Relaxed point defects in SnGe2O6 (C2/c)

Each is one defect in a periodic cell, named by the atoms that it adds and removes. Nearby atoms may have rearranged, and its site needn't be the most stable one. Unless it was free, the lattice is the bulk crystal's, which may come from another functional.

One interstitial Cl atom (ClGe16O48Sn8, charge -1), loosely relaxed in r2SCAN:
73
Lattice="-9.9923 0 0.1738 -1.7813 9.0602 5.3143 1.7813 9.0602 -5.3143" pbc="T T T"
O -7.343 8.392 -4.443
Ge -1.698 8.213 -4.008
Sn 1.31 9.943 -4
Ge -5.599 8.383 -3.889
O -0.271 11.111 -3.593
O -5.07 6.798 -3.402
O -0.009 8.386 -3.4
O -2.803 8.989 -2.895
O -7.782 13.358 -2.563
O -5.441 9.407 -2.464
O -0.512 13.779 -2.384
O -0.487 4.367 -2.327
O -3.295 14.242 -1.864
O -3.235 5.144 -1.838
O -8.2 9.59 -1.831
O -7.978 6.929 -1.521
O -2.968 11.532 -1.516
Sn 0.429 8.067 -1.376
Ge -2.625 9.821 -1.369
Ge -7.585 5.258 -1.253
Sn -4.553 3.619 -1.225
Ge -1.546 5.212 -1.228
Ge -6.536 9.851 -1.181
Sn -4.594 12.664 -1.225
Ge -7.579 14.437 -1.19
Ge -1.632 14.508 -1.245
O -1.137 6.891 -1.117
O -6.183 11.526 -0.83
O -6.062 2.462 -0.734
O -0.982 9.49 -0.733
O -5.889 5.166 -0.629
O -5.854 14.276 -0.637
Cl -9.458 11.737 -0.371
O -3.734 9.087 -0.233
O -8.674 4.674 -0.001
O -6.462 18.058 0.105
O -1.355 4.421 0.319
O -6.362 8.878 0.259
O -1.457 13.821 0.347
O -8.41 14.15 0.323
O -4.129 3.902 0.837
O -9.107 8.433 0.815
O -4.155 12.928 0.801
O -3.837 15.58 1.146
O -8.91 2.069 1.181
O -3.903 6.602 1.185
Ge -3.475 8.286 1.303
Sn -5.482 5.419 1.407
Sn -10.387 9.99 1.442
O -2.02 11.119 1.384
Ge -8.465 12.683 1.41
Ge -2.45 12.804 1.37
Sn -5.502 14.51 1.427
Ge -8.509 3.732 1.46
Ge -2.458 3.73 1.49
Ge -7.439 8.221 1.479
O -7.108 6.518 1.624
O -1.791 8.447 1.896
O -8.611 10.925 2.04
O -6.81 3.86 2.06
O -6.766 12.944 2.057
O -4.548 9.108 2.42
O -9.567 13.345 2.633
O -7.25 8.92 3.055
O -10.13 9.716 3.529
O -9.805 6.988 3.654
Ge -8.375 9.995 3.916
O -4.725 11.548 3.857
Sn -1.336 8.167 3.959
Ge -4.351 9.855 3.982
O -3.029 7.14 4.183
O -2.667 9.739 4.6
O -5.419 9.092 5.128

One interstitial Cl atom (ClGe16O48Sn8, charge +1), loosely relaxed in r2SCAN:
73
Lattice="-9.9923 0 0.1738 -1.7813 9.0602 5.3143 1.7813 9.0602 -5.3143" pbc="T T T"
O -4.701 9.638 -4.821
O -7.295 8.366 -4.389
Ge -1.661 8.243 -3.982
Sn 1.263 9.957 -3.882
Ge -5.488 8.456 -3.818
O -7.046 10.966 -3.785
O -0.266 11.16 -3.565
O -0.002 8.407 -3.285
O -2.799 8.773 -2.746
O -0.399 4.798 -2.519
O -5.478 8.9 -2.14
O -3.193 5.203 -1.965
O -3.205 14.194 -1.899
O -8.23 9.563 -1.692
O -2.944 11.483 -1.678
O -6.15 2.593 -1.387
Sn -4.488 3.674 -1.325
Ge -1.532 5.333 -1.279
Ge -2.604 9.813 -1.344
Sn -4.522 12.611 -1.295
Ge -7.508 14.389 -1.343
Ge -1.528 14.4 -1.281
Sn 0.381 8.12 -1.218
Ge -7.593 5.192 -1.127
Ge -6.546 9.795 -1.07
O -1.235 7.012 -0.951
O -6.139 11.486 -0.971
O -1.178 16.084 -0.998
O -8.129 6.815 -0.909
O -5.868 5.17 -0.66
O -0.92 9.704 -0.69
O -5.822 14.189 -0.734
O -8.516 3.98 -0.291
O -8.545 13.428 -0.284
O -3.646 0.266 -0.023
O -3.69 9.341 -0.049
O -1.326 4.294 0.109
O -1.296 13.381 0.129
O -6.41 9.01 0.489
O -4.094 3.901 0.725
O -4.071 12.931 0.738
O -3.901 6.623 1.013
O -9.192 8.429 0.983
O -3.692 15.624 0.968
Ge -3.534 8.287 1.337
Sn -0.515 9.981 1.344
O -8.862 11.099 1.318
Ge -8.353 12.743 1.301
Sn -5.322 14.531 1.278
O -6.697 15.907 1.297
Ge -8.406 3.592 1.423
Ge -2.412 3.76 1.382
Sn -5.432 5.424 1.398
Ge -2.393 12.831 1.387
Ge -7.506 8.169 1.575
Cl -9.441 15.534 1.616
O -7.08 6.484 1.722
O -2.033 11.173 1.74
O -1.835 8.436 1.949
O -6.728 13.087 1.942
O -6.713 3.802 1.98
O -9.456 4.617 2.374
O -9.456 13.79 2.399
O -4.57 8.857 2.628
O -2.218 4.813 2.762
O -7.344 8.891 3.173
O -10.07 9.729 3.557
O -4.715 11.542 3.687
O -9.758 7.004 3.901
Sn -1.367 8.153 3.951
Ge -4.343 9.876 4.024
Ge -8.365 9.971 4.089
O -2.66 9.697 4.69

One interstitial Cl atom (ClGe16O48Sn8, charge +3), loosely relaxed in r2SCAN:
73
Lattice="-9.9923 0 0.1738 -1.7813 9.0602 5.3143 1.7813 9.0602 -5.3143" pbc="T T T"
O -4.546 9.086 -4.912
O -7.341 8.443 -4.352
Ge -1.728 8.401 -4.035
Sn 1.323 9.982 -3.965
O -7.048 11.087 -3.946
Ge -5.633 8.349 -3.758
O -0.261 11.13 -3.758
O -5.31 6.642 -3.586
O -0.022 8.461 -3.423
O -2.783 9.153 -2.864
O -0.464 4.504 -2.357
O -0.531 13.595 -2.345
O -5.462 9.214 -2.248
O -3.245 5.244 -1.881
O -3.325 14.218 -1.856
Ge -1.65 14.816 -1.835
O -8.299 9.733 -1.742
O -8.048 7.012 -1.612
Sn 0.355 8.218 -1.388
O -5.984 2.363 -1.273
Sn -4.474 3.619 -1.328
Ge -1.557 5.345 -1.27
Ge -2.648 9.784 -1.253
Ge -7.562 14.373 -1.26
O -1.188 7.033 -1.171
O -3.065 11.473 -1.165
Sn -4.63 12.664 -1.167
Ge -6.617 9.928 -1.147
O -6.299 11.624 -0.916
O -1.113 16.122 -0.859
O -0.936 9.71 -0.67
O -5.775 5.172 -0.647
Ge -7.473 5.723 -0.644
O -5.876 14.277 -0.629
O -8.595 13.355 -0.266
O -8.487 4.382 -0.215
O -3.599 8.683 -0.239
O -1.334 4.627 0.304
O -6.385 9.099 0.386
O -1.359 13.642 0.376
O -4.067 3.882 0.747
O -9.178 8.326 0.836
O -4.165 13.026 0.836
O -7.072 6.504 1.08
O -3.855 15.767 1.069
O -8.748 10.953 1.307
Ge -8.266 12.606 1.261
Ge -8.474 3.707 1.415
Ge -2.376 3.748 1.389
Sn -5.444 5.242 1.409
Ge -7.496 8.254 1.416
Ge -3.424 8.302 1.433
Cl -10.388 14.629 1.407
Sn -5.45 14.656 1.4
Sn -10.433 9.906 1.52
Ge -2.574 12.676 1.504
O -2.074 11.029 1.576
O -3.865 6.561 1.76
O -1.741 8.368 2.024
O -6.706 12.996 1.975
O -6.784 3.835 2.069
O -9.524 13.61 2.304
O -9.47 4.731 2.415
O -4.513 9.174 2.463
O -7.3 8.603 3.094
O -9.929 9.684 3.532
O -4.546 11.692 3.768
Ge -4.259 9.989 3.997
O -9.772 6.984 4.069
Ge -8.207 9.743 4.11
Sn -11.265 8.235 4.24
O -2.587 9.772 4.607
O -5.436 9.318 5.106

One interstitial Cl atom (ClGe16O48Sn8, atomic moments summing to 0.9 μB), loosely relaxed in r2SCAN:
73
Lattice="-9.9923 0 0.1738 -1.7813 9.0602 5.3143 1.7813 9.0602 -5.3143" pbc="T T T"
O -4.613 8.979 -4.99
O -7.384 8.386 -4.41
Ge -1.705 8.277 -3.991
Sn 1.299 9.974 -3.958
Ge -5.679 8.253 -3.824
O -0.278 11.165 -3.656
O -5.28 6.565 -3.639
O -0.016 8.432 -3.372
O -2.767 9.027 -2.826
O -0.48 4.527 -2.368
O -5.443 9.102 -2.317
O -3.264 5.18 -1.856
O -3.318 14.262 -1.869
O -8.2 9.585 -1.772
O -7.998 6.899 -1.508
O -2.895 11.582 -1.503
O -2.915 2.542 -1.429
Ge -7.603 5.223 -1.279
Sn 0.439 8.069 -1.348
Ge -2.544 9.878 -1.321
Ge -7.526 14.435 -1.254
Ge -1.656 14.531 -1.268
Sn -4.565 3.615 -1.234
Ge -1.575 5.3 -1.248
Sn -4.558 12.643 -1.23
O -1.201 6.992 -1.103
Ge -6.52 9.788 -1.132
O -6.107 2.435 -0.876
O -6.131 11.473 -0.889
O -0.872 9.621 -0.696
Cl -9.435 11.912 -0.721
O -5.911 5.138 -0.649
O -5.863 14.219 -0.632
O -3.666 9.175 -0.178
O -8.668 4.538 -0.07
O -8.554 13.884 0.117
O -1.368 4.493 0.28
O -6.36 8.862 0.343
O -1.429 13.807 0.299
O -4.148 3.925 0.812
O -4.117 12.95 0.799
O -9.143 8.351 0.872
O -3.87 15.65 1.142
O -3.958 6.652 1.162
O -8.846 2.009 1.303
Ge -3.497 8.316 1.332
Ge -8.459 3.697 1.439
Ge -2.466 3.789 1.443
Sn -5.497 5.429 1.399
O -1.942 11.172 1.442
Ge -8.427 12.618 1.441
Ge -2.407 12.845 1.377
Sn -5.46 14.493 1.417
Ge -7.472 8.189 1.522
Sn -10.406 9.925 1.527
O -7.159 6.476 1.657
O -8.633 10.881 1.745
O -1.803 8.444 1.948
O -6.774 3.83 2.048
O -6.746 12.908 2.029
O -4.543 9.157 2.451
O -9.544 4.409 2.628
O -9.565 13.34 2.575
O -2.324 4.847 2.837
O -7.264 8.924 3.084
O -10.06 9.683 3.589
O -9.779 7.021 3.833
Sn -1.375 8.172 4.006
Ge -4.336 9.904 4.008
Ge -8.339 9.847 4.118
O -3.077 7.169 4.191
O -2.655 9.766 4.628
O -5.433 9.16 5.145

One interstitial Cl atom (ClGe16O48Sn8, charge +2, atomic moments summing to 0.9 μB), loosely relaxed in r2SCAN:
73
Lattice="-9.9923 0 0.1738 -1.7813 9.0602 5.3143 1.7813 9.0602 -5.3143" pbc="T T T"
O -4.559 9.121 -4.865
O -7.339 8.452 -4.357
Ge -1.728 8.368 -3.983
Ge -5.63 8.301 -3.756
Sn -8.667 10.016 -3.767
O -5.271 6.594 -3.652
O -0.211 11.191 -3.548
O -0.029 8.483 -3.356
O -2.794 8.919 -2.704
O -0.416 4.711 -2.538
O -5.492 9.016 -2.17
O -3.174 5.158 -1.922
O -3.229 14.301 -1.904
O -8.267 9.75 -1.724
O -7.968 7.119 -1.468
O -2.937 11.607 -1.525
Sn -4.439 3.55 -1.319
Ge -1.495 5.329 -1.29
Sn 0.372 8.237 -1.325
Ge -2.608 9.909 -1.28
Sn -4.571 12.714 -1.28
Ge -7.561 14.346 -1.276
Ge -1.56 14.363 -1.267
O -6.01 2.355 -1.214
Ge -6.575 9.904 -1.123
O -6.188 11.601 -1.089
O -1.139 7.004 -1.005
Ge -7.436 5.585 -0.9
O -5.748 5.105 -0.706
O -5.864 14.264 -0.669
O -1.061 15.95 -0.679
O -0.926 9.747 -0.639
O -8.518 4.397 -0.253
O -8.562 13.313 -0.252
O -3.675 0.364 -0.059
O -3.691 9.328 -0.023
O -1.272 4.318 0.122
O -1.368 13.297 0.158
O -6.442 9.279 0.51
O -4.037 3.84 0.736
O -4.134 12.989 0.749
O -9.167 8.397 0.884
O -3.816 6.586 0.98
O -3.849 15.747 1.02
O -7.021 6.516 1.065
O -8.808 2.04 1.308
Sn -5.33 5.377 1.344
Ge -3.472 8.254 1.335
Ge -8.31 12.69 1.35
Ge -8.417 3.725 1.376
Ge -2.352 3.781 1.39
Ge -7.469 8.211 1.436
Sn -0.496 9.914 1.404
Ge -2.516 12.703 1.433
Sn -5.413 14.583 1.373
Cl -10.045 15.029 1.432
O -8.89 11.085 1.463
O -2.094 11.055 1.732
O -6.722 3.927 1.986
O -1.797 8.359 2.014
O -6.686 12.954 1.971
O -9.461 4.686 2.403
O -9.35 13.881 2.459
O -4.523 8.671 2.684
O -2.225 4.848 2.785
O -7.331 8.621 3.122
O -4.627 11.507 3.55
O -9.985 9.637 3.585
Ge -4.328 9.845 3.974
O -9.798 6.952 4.083
Ge -8.258 9.737 4.135
Sn -11.342 8.158 4.221
O -2.662 9.682 4.648

One interstitial N atom (Ge16NO48Sn8, charge -1), relaxed in r2SCAN:
73
Lattice="-9.9923 0 0.1738 -1.7813 9.0602 5.3143 1.7813 9.0602 -5.3143" pbc="T T T"
O -4.567 9.01 -5.047
O -7.308 8.485 -4.462
Ge -1.642 8.237 -3.988
Sn 1.34 9.994 -4.026
Ge -5.623 8.397 -3.804
O -0.297 11.096 -3.832
O -5.189 6.764 -3.435
O 0.044 8.428 -3.373
O -2.731 9.092 -2.914
O -5.465 9.415 -2.386
O -0.449 13.551 -2.368
O -0.538 4.489 -2.294
O -3.273 5.198 -1.815
O -8.251 9.792 -1.79
O -3.195 14.257 -1.817
O -7.926 7.087 -1.463
O -3.018 11.536 -1.457
Ge -2.589 9.858 -1.354
Sn -4.615 3.657 -1.265
Ge -7.543 5.404 -1.21
Ge -1.586 5.366 -1.213
Ge -6.575 9.984 -1.15
Sn -4.559 12.755 -1.2
Ge -1.478 14.336 -1.197
Ge -7.499 14.528 -1.239
O -1.16 7.049 -1.117
Sn -9.543 8.197 -1.147
O -1.064 16.033 -1.084
O -6.176 2.521 -0.858
O -6.208 11.669 -0.904
O -0.893 9.733 -0.742
O -5.868 5.241 -0.577
O -5.813 14.373 -0.618
O -3.632 8.994 -0.253
O -8.652 4.794 0.012
O -8.512 14.076 0.1
O -1.385 4.58 0.332
O -6.348 9.025 0.288
O -0.322 12.339 0.29
N -1.309 13.38 0.351
O -4.161 3.901 0.805
O -9.123 8.486 0.862
O -4.212 12.962 0.853
O -8.877 2.143 1.178
O -3.789 6.575 1.196
O -3.835 15.608 1.248
Ge -3.388 8.269 1.318
Sn -0.429 10.206 1.257
Ge -8.63 12.803 1.34
Ge -2.475 3.73 1.4
Ge -8.462 3.812 1.441
O -8.556 11.016 1.442
Sn -5.425 5.492 1.457
Ge -7.439 8.344 1.486
Ge -2.551 12.717 1.504
Sn -5.522 14.543 1.465
O -7.017 6.66 1.694
O -2.228 11.005 1.715
O -1.701 8.446 1.887
O -6.869 13.057 2.049
O -6.773 3.956 2.072
O -4.509 9.027 2.432
O -9.527 4.453 2.677
O -9.539 13.479 2.701
O -7.206 9.157 3.013
O -10.038 9.811 3.505
O -9.644 7.142 3.761
O -4.797 11.537 3.829
Ge -4.35 9.861 3.959
Sn -11.295 8.202 4.09
Ge -8.345 9.924 4.1
O -2.654 9.71 4.568
O -5.366 8.98 5.077

One interstitial N atom (Ge16NO48Sn8, charge +1), loosely relaxed in r2SCAN:
73
Lattice="-9.9923 0 0.1738 -1.7813 9.0602 5.3143 1.7813 9.0602 -5.3143" pbc="T T T"
O -4.593 8.854 -5.047
O -7.379 8.434 -4.525
Sn 1.278 10.054 -4.278
Ge -1.622 8.299 -3.989
Ge -5.711 8.22 -3.853
O -0.341 11.116 -3.907
O -5.303 6.555 -3.573
O 0.085 8.536 -3.371
O -2.718 9.174 -2.931
O -7.743 13.256 -2.597
O -5.584 9.21 -2.421
O -0.512 13.465 -2.272
O -0.475 4.431 -2.23
O -8.017 10.56 -2.051
O -3.276 5.185 -1.804
O -3.261 14.222 -1.804
O -7.975 6.941 -1.644
O -2.989 2.515 -1.399
Ge -2.518 9.906 -1.366
O -2.865 11.597 -1.406
Ge -7.593 5.283 -1.256
Sn -4.604 3.638 -1.194
Ge -1.584 5.316 -1.207
O -1.206 7.021 -1.163
Sn -9.539 8.058 -1.159
N -7.902 9.641 -1.25
Ge -7.571 14.342 -1.234
Ge -1.564 14.385 -1.216
Sn -4.527 12.667 -1.147
O -6.174 2.455 -0.881
Ge -5.819 9.554 -0.72
O -0.86 9.651 -0.732
O -5.923 5.183 -0.576
O -5.908 14.149 -0.555
O -5.786 11.271 -0.503
O -3.776 9.094 -0.315
O -8.669 13.772 0.009
O -8.64 4.832 0.079
O -1.411 4.658 0.399
O -6.174 8.274 0.419
O -1.373 13.792 0.413
O -4.188 3.911 0.847
O -8.878 2.105 0.898
O -9.098 8.349 0.896
O -4.086 13.017 0.877
O -8.811 11.093 1.083
O -3.901 6.574 1.232
Ge -3.516 8.26 1.295
O -3.836 15.675 1.291
Ge -8.444 3.716 1.419
Ge -2.496 3.758 1.434
Ge -8.444 12.768 1.421
Sn -5.514 5.418 1.482
Sn -10.411 9.978 1.461
O -2.008 11.141 1.452
Ge -2.397 12.84 1.467
Sn -5.444 14.512 1.47
Ge -7.474 8.082 1.627
O -1.8 8.434 1.818
O -7.162 6.417 2.032
O -6.775 3.769 2.111
O -6.777 12.942 2.078
O -4.536 9.274 2.283
O -9.556 13.274 2.687
O -7.238 9.245 2.912
O -10.006 9.667 3.481
O -9.729 6.953 3.755
Sn -1.334 8.109 3.864
Ge -4.398 9.882 3.908
O -2.966 7.027 4.065
Ge -8.334 9.846 4.156
O -2.667 9.703 4.395
O -5.358 8.931 5.018

One interstitial N atom (Ge16NO48Sn8, charge +3), loosely relaxed in r2SCAN:
73
Lattice="-9.9923 0 0.1738 -1.7813 9.0602 5.3143 1.7813 9.0602 -5.3143" pbc="T T T"
O -7.287 8.381 -4.482
Ge -1.739 8.545 -4.004
Sn -8.546 9.968 -3.895
Ge -5.611 8.305 -3.807
O -5.305 6.631 -3.448
O -0.026 8.622 -3.404
O -2.679 9.582 -2.928
O -7.716 13.167 -2.582
O -5.406 9.374 -2.443
O -0.438 13 -2.28
O -0.596 4.503 -2.194
O -3.217 5.228 -1.807
O -8.164 9.763 -1.833
O -3.257 14.17 -1.812
O -8.002 7.017 -1.573
Ge -1.831 13.254 -1.316
Sn -4.558 3.72 -1.245
Ge -7.604 5.362 -1.221
O -1.218 7.257 -1.218
Sn -9.493 8.258 -1.198
Ge -2.467 9.935 -1.247
O -2.852 11.736 -1.153
Ge -7.631 14.291 -1.243
Ge -1.554 5.559 -1.14
Ge -6.488 9.802 -1.134
Sn -4.746 12.747 -1.147
O -6.008 2.446 -0.873
O -0.839 15.51 -0.879
O -0.792 9.871 -0.679
O -6.084 11.43 -0.654
O -5.911 5.189 -0.581
O -5.953 14.282 -0.557
O -3.616 9.15 -0.204
O -8.706 13.758 0.036
O -8.663 4.8 0.066
O -6.321 8.686 0.197
O -6.283 17.834 0.228
N -0.963 15.137 0.307
O -1.436 13.94 0.384
O -1.406 5.046 0.533
O -4.056 3.871 0.764
O -1.823 2.16 0.876
O -9.101 8.44 0.853
O -4.155 13.081 0.907
O -8.746 2.03 0.999
O -3.819 6.522 1.15
O -8.825 11.142 1.198
O -3.95 15.926 1.199
Ge -2.326 3.761 1.27
Ge -3.421 8.208 1.275
Ge -8.418 3.694 1.394
Sn -5.473 5.451 1.429
Ge -7.422 8.22 1.491
Sn -10.395 10.008 1.546
Ge -8.434 12.807 1.49
Sn -5.456 14.665 1.466
O -2.111 11.092 1.596
O -7.055 6.554 1.858
O -1.74 8.394 1.936
O -6.747 3.833 2.092
O -6.739 13.01 2.07
Ge -3.186 12.298 2.214
O -4.527 8.866 2.468
O -9.56 13.396 2.695
O -7.162 9.277 2.856
O -4.464 11.567 3.395
O -9.904 9.704 3.543
O -9.767 6.881 3.664
Ge -4.27 9.823 3.895
Sn -11.166 8.16 4.1
Ge -8.183 9.837 4.154
O -2.638 9.448 4.524
O -5.466 9.409 5.085

One interstitial N atom (Ge16NO48Sn8, atomic moments summing to 0.8 μB), loosely relaxed in r2SCAN:
73
Lattice="-9.9923 0 0.1738 -1.7813 9.0602 5.3143 1.7813 9.0602 -5.3143" pbc="T T T"
O -4.554 9.009 -5.006
O -7.322 8.475 -4.423
Ge -1.648 8.309 -4.003
Ge -5.634 8.366 -3.792
Sn -8.649 10.02 -3.807
O -0.263 11.164 -3.713
O -5.236 6.695 -3.512
O 0.032 8.468 -3.367
O -2.744 9.066 -2.871
O -0.472 4.671 -2.386
O -5.449 9.345 -2.353
O -0.446 13.78 -2.423
O -3.24 5.244 -1.822
O -8.237 9.763 -1.758
O -3.253 14.276 -1.832
O -7.952 7.038 -1.482
O -3.017 11.544 -1.443
Ge -7.554 5.357 -1.258
Ge -2.584 9.863 -1.334
Ge -1.554 14.457 -1.256
Sn -4.539 3.665 -1.225
Ge -1.554 5.402 -1.214
Sn -4.581 12.731 -1.206
Ge -7.53 14.467 -1.228
O -1.171 7.087 -1.073
Sn -9.539 8.194 -1.149
Ge -6.557 9.933 -1.126
O -1.142 16.121 -0.965
O -6.126 2.517 -0.946
O -6.201 11.621 -0.865
O -0.894 9.732 -0.706
O -5.871 5.213 -0.613
O -5.842 14.329 -0.609
O -3.634 9.042 -0.208
O -8.643 4.687 -0.057
O -0.544 12.29 -0.041
O -8.564 13.864 0.046
N -1.407 13.218 0.168
O -1.344 4.537 0.281
O -6.345 8.952 0.304
O -4.126 3.93 0.82
O -9.132 8.466 0.877
O -4.195 12.984 0.857
O -8.842 2.107 1.212
O -3.842 6.6 1.244
O -3.816 15.676 1.151
Ge -3.421 8.287 1.346
Sn -0.438 10.1 1.307
Ge -8.453 3.787 1.423
Ge -2.43 3.79 1.428
Sn -5.466 5.479 1.433
O -8.653 11.052 1.355
Ge -8.413 12.784 1.423
Ge -7.451 8.294 1.499
Sn -5.458 14.59 1.45
Ge -2.569 12.71 1.552
O -7.082 6.599 1.689
O -2.166 11.033 1.799
O -1.729 8.434 1.94
O -6.766 3.914 2.058
O -6.744 13.024 2.066
O -4.509 9.077 2.466
O -9.527 4.451 2.64
O -9.538 13.476 2.592
O -7.216 9.13 3.008
O -10.005 9.777 3.529
O -4.691 11.617 3.806
O -9.706 7.083 3.851
Ge -4.31 9.925 3.975
Sn -11.307 8.214 4.15
Ge -8.311 9.901 4.132
O -2.631 9.759 4.607
O -5.393 9.173 5.124

One interstitial N atom (Ge16NO48Sn8, charge +2, atomic moments summing to 0.8 μB), loosely relaxed in r2SCAN:
73
Lattice="-9.9923 0 0.1738 -1.7813 9.0602 5.3143 1.7813 9.0602 -5.3143" pbc="T T T"
O -4.628 9.472 -4.903
O -7.297 8.52 -4.413
Ge -1.666 8.282 -4.045
Sn 1.327 10.017 -4.002
Ge -5.587 8.437 -3.824
O -5.076 6.78 -3.723
O -0.254 11.138 -3.603
O 0.014 8.453 -3.425
O -2.797 8.797 -2.801
O -0.372 4.609 -2.479
O -0.472 13.831 -2.428
O -5.477 9.173 -2.239
O -3.126 5.226 -1.871
O -8.289 9.768 -1.778
O -3.262 14.243 -1.829
O -7.94 7.11 -1.567
O -3.066 11.478 -1.647
Sn 0.391 8.213 -1.41
Ge -2.666 9.806 -1.376
Ge -1.423 5.294 -1.258
Sn -4.378 3.68 -1.25
Ge -6.615 9.958 -1.168
Sn -4.585 12.67 -1.218
Ge -1.578 14.392 -1.177
Ge -7.581 14.388 -1.108
O -1.089 6.976 -1.031
O -6.282 11.662 -1.023
O -1.222 16.07 -0.903
O -0.968 9.688 -0.742
O -5.798 5.094 -0.589
Ge -7.436 5.794 -0.599
O -5.872 14.268 -0.608
O -8.599 4.596 -0.098
O -3.702 9.177 -0.111
O -1.374 13.267 0.14
O -1.287 4.354 0.215
O -8.551 13.605 0.277
O -6.444 9.269 0.438
O -4.065 3.812 0.798
O -9.202 8.312 0.832
O -4.129 12.945 0.79
O -3.721 15.645 0.984
O -3.843 6.547 1.083
O -7.004 6.595 1.108
O -8.87 10.907 1.14
N -9.246 14.511 1.231
O -8.859 2.119 1.262
Ge -3.499 8.233 1.338
Sn -0.57 9.853 1.291
Ge -7.513 8.31 1.411
Ge -2.458 12.712 1.409
Sn -5.344 14.595 1.398
Ge -8.52 3.794 1.482
Ge -2.363 3.758 1.464
Sn -5.33 5.34 1.468
O -2.114 11.027 1.669
Ge -8.21 12.313 1.863
O -1.82 8.327 1.986
O -6.583 12.979 2.042
O -6.812 3.986 2.06
O -9.297 13.73 2.32
O -4.608 8.841 2.555
O -9.591 4.546 2.66
O -7.368 8.712 3.097
O -10.061 9.669 3.491
O -7.879 11.528 3.655
O -4.658 11.535 3.689
Ge -8.371 9.815 4.039
Ge -4.348 9.845 3.963
O -9.798 6.992 4.086
Sn -1.405 8.139 4.05
O -2.672 9.716 4.599
O -5.483 9.31 5.19

One interstitial N atom (Ge16NO48Sn8, charge -3), loosely relaxed in r2SCAN:
73
Lattice="-9.9923 0 0.1738 -1.7813 9.0602 5.3143 1.7813 9.0602 -5.3143" pbc="T T T"
O -4.605 9.451 -4.771
O -7.262 8.487 -4.406
Ge -1.563 8.113 -3.866
Ge -5.552 8.37 -3.781
Sn -8.641 9.96 -3.779
O -0.355 10.974 -3.785
O 0.154 8.317 -3.306
O -7.428 5.4 -2.837
O -2.523 8.704 -2.552
O -0.454 4.36 -2.497
O -0.391 13.43 -2.452
O -3.905 10.869 -2.349
O -5.702 8.77 -2.09
O -3.052 14.136 -1.85
O -3.115 5.212 -1.791
O -8.272 9.822 -1.733
O -3.051 2.411 -1.338
Sn -4.574 3.74 -1.332
Ge -1.385 5.182 -1.305
Ge -2.668 10.052 -1.336
Sn -4.387 12.532 -1.317
Ge -7.328 14.555 -1.254
Ge -6.552 10.004 -1.166
O -6.246 11.711 -1.195
Ge -1.343 14.239 -1.212
O -0.971 15.959 -1.191
Ge -7.443 5.591 -1.116
Sn -9.574 8.259 -1.035
O -6.223 2.708 -0.926
O -0.878 6.806 -0.923
O -7.877 7.253 -0.847
O -5.673 14.268 -0.69
O -0.907 9.704 -0.638
O -2.499 11.746 -0.592
O -5.765 5.384 -0.546
O -8.521 13.755 -0.263
O -8.506 4.499 -0.241
O -3.607 9.15 -0.106
O -1.251 4.265 0.207
O -6.41 9.511 0.509
N -1.101 13.622 0.463
O -4.118 3.927 0.754
O -4.176 12.85 0.799
O -9.055 8.671 1.021
O -3.703 6.601 1.2
Ge -2.434 12.569 1.204
Ge -9.363 13.277 1.189
O -3.702 15.49 1.226
O -8.914 2.189 1.335
Ge -2.449 3.627 1.308
Ge -8.417 3.862 1.401
Ge -3.348 8.3 1.38
Sn -0.485 10.067 1.402
Sn -5.383 14.405 1.417
O -6.777 15.818 1.369
Sn -5.34 5.533 1.482
O -9.176 11.568 1.542
Ge -7.342 8.488 1.577
O -6.816 6.85 1.797
O -2.157 10.964 1.912
O -6.742 4.098 1.996
O -1.653 8.371 1.981
O -6.761 13.1 2.067
O -9.385 4.902 2.425
O -4.491 8.953 2.554
O -7.233 9.306 3.137
O -10.026 9.81 3.634
O -9.522 7.196 3.972
Ge -4.37 9.807 4.078
Sn -11.241 8.165 4.188
Ge -8.359 10.08 4.239
O -2.659 9.639 4.656
O -5.359 8.906 5.215
